Relaxed surfaces of ZnSnNa2O4 (I-42m)

Miller indices refer to the conventional cell with roughly a = 4.8 Å, c = 10.1 Å. A slab's termination, or an adsorbate's site, needn't be the most stable one. Unless it was free, the lattice is the bulk crystal's, which may come from another functional.

A (001) slab (6 Na, 12 O, 3 Sn and 3 Zn atoms), relaxed in r2SCAN:
24
Lattice="4.625 0 0 0 4.625 0 0 0 30.897" pbc="T T F"
Na 0 2.312 7.687
O 3.435 1.137 8.973
O 1.19 3.488 8.973
Zn 0 0 10.091
Sn 2.312 2.312 10.087
O 1.158 1.17 11.205
O 3.467 3.455 11.205
Na 2.312 0 12.765
Na 0 2.312 12.773
O 3.476 1.148 14.333
O 1.149 3.477 14.333
Sn 0 0 15.449
Zn 2.312 2.312 15.449
O 1.149 1.148 16.564
O 3.476 3.477 16.564
Na 2.312 0 18.132
Na 0 2.312 18.124
O 3.467 1.17 19.692
O 1.158 3.455 19.692
Zn 0 0 20.806
Sn 2.312 2.312 20.81
O 1.19 1.137 21.924
O 3.435 3.488 21.924
Na 0 2.312 23.21
